Relaxed structures: Fm-3m PbSe(100) on R-3m CuCrO2(1-102)

2 cells of PbSe(100) on 2 of CuCrO2(1-102), with [010] along [11-20]; the film is strained by −3.0% and −3.4% in the plane and +0.9% along its normal. The learned potential PET-MAD placed the film on the substrate, for up to three pairs of terminations. DFT then relaxed up to 6 Å on each side of the interface, with the rest of the substrate held and the rest of the film rigid, and the same atoms of each slab alone.

The interface (16 Cr, 16 Cu, 32 O, 16 Pb and 16 Se atoms), relaxed in r2SCAN+rVV10:
96
Lattice="5.9385 0 0 0 5.962 0 0 0 56" pbc="T T F"
O 0.002 3.904 6.957
O 2.971 3.904 6.957
Cr 1.486 2.896 7.546
Cr 4.455 2.896 7.546
Cu 0.001 5.671 7.527
Cu 2.971 5.671 7.527
O 2.968 1.534 7.921
O 5.937 1.534 7.921
O 1.485 3.154 9.463
O 4.454 3.154 9.463
Cr 2.968 1.928 9.904
Cr 5.938 1.928 9.904
Cu 1.486 4.929 9.956
Cu 4.455 4.929 9.956
O 1.484 0.74 10.437
O 4.453 0.74 10.437
O 0 2.414 11.848
O 2.969 2.414 11.848
Cr 1.485 1.199 12.363
Cr 4.454 1.199 12.363
Cu 0 4.18 12.363
Cu 2.969 4.18 12.363
O 0 5.946 12.877
O 2.969 5.946 12.877
O 1.485 1.718 14.28
O 4.454 1.718 14.28
Cr 0 0.502 14.794
Cr 2.969 0.502 14.794
Cu 1.485 3.484 14.794
Cu 4.454 3.484 14.794
O 1.485 5.25 15.309
O 4.454 5.25 15.309
O 0 1.021 16.712
O 2.969 1.021 16.712
Cu 0 2.787 17.226
Cu 2.969 2.787 17.226
Cr 1.485 5.768 17.226
Cr 4.454 5.768 17.226
O 0 4.553 17.741
O 2.969 4.553 17.741
O 1.485 0.324 19.143
O 4.454 0.324 19.143
Cu 1.485 2.09 19.658
Cu 4.454 2.09 19.658
Cr 0 5.071 19.658
Cr 2.969 5.071 19.658
O 1.48 3.857 20.176
O 4.458 3.857 20.175
O 2.968 5.544 21.584
O 5.937 5.559 21.589
Cu 2.968 1.34 22.083
Cu 5.938 1.359 22.117
Cr 1.474 4.344 22.106
Cr 4.462 4.344 22.105
O 2.968 3.116 22.536
O 5.937 3.131 22.624
O 1.494 4.776 24.052
O 4.439 4.775 24.05
Cu 1.503 0.609 24.421
Cu 4.43 0.608 24.416
Cr 2.966 3.453 24.419
Cr 5.935 3.526 24.57
O 1.489 2.35 24.935
O 4.444 2.347 24.933
Pb 5.911 0.994 27.142
Se 5.924 3.978 27.284
Se 2.949 0.781 27.536
Pb 2.946 3.739 27.464
Se 2.947 3.797 30.343
Pb 2.944 0.815 30.387
Se 5.914 0.889 30.377
Pb 5.916 3.868 30.416
Se 2.944 0.865 33.524
Pb 5.914 0.865 33.524
Pb 2.944 3.846 33.524
Se 5.914 3.846 33.524
Pb 2.944 0.865 36.625
Se 5.914 0.865 36.625
Se 2.944 3.846 36.625
Pb 5.914 3.846 36.625
Se 2.944 0.865 39.726
Pb 5.914 0.865 39.726
Pb 2.944 3.846 39.726
Se 5.914 3.846 39.726
Pb 2.944 0.865 42.827
Se 5.914 0.865 42.827
Se 2.944 3.846 42.827
Pb 5.914 3.846 42.827
Se 2.955 0.857 46.031
Pb 5.922 0.859 46.034
Pb 2.953 3.84 46.034
Se 5.924 3.838 46.031
Pb 2.936 0.868 48.957
Se 5.911 0.867 48.958
Se 2.942 3.848 48.958
Pb 5.905 3.849 48.957

The strained slab of Fm-3m PbSe(100) alone (16 Pb and 16 Se atoms), relaxed in r2SCAN+rVV10:
32
Lattice="5.9385 0 0 0 5.962 0 0 0 35.84" pbc="T T F"
Se 2.942 0.865 7.136
Pb 5.905 0.865 7.138
Pb 2.936 3.846 7.138
Se 5.911 3.846 7.136
Pb 2.94 0.864 10.066
Se 5.911 0.862 10.066
Se 2.942 3.843 10.066
Pb 5.909 3.845 10.066
Se 2.936 0.868 13.27
Pb 5.905 0.868 13.27
Pb 2.936 3.849 13.27
Se 5.905 3.849 13.27
Pb 2.936 0.868 16.37
Se 5.905 0.868 16.37
Se 2.936 3.849 16.37
Pb 5.905 3.849 16.37
Se 2.936 0.868 19.471
Pb 5.905 0.868 19.471
Pb 2.936 3.849 19.471
Se 5.905 3.849 19.471
Pb 2.936 0.868 22.572
Se 5.905 0.868 22.572
Se 2.936 3.849 22.572
Pb 5.905 3.849 22.572
Se 2.946 0.859 25.777
Pb 5.913 0.862 25.779
Pb 2.944 3.843 25.779
Se 5.916 3.84 25.777
Pb 2.928 0.871 28.703
Se 5.903 0.869 28.704
Se 2.933 3.85 28.704
Pb 5.897 3.852 28.703
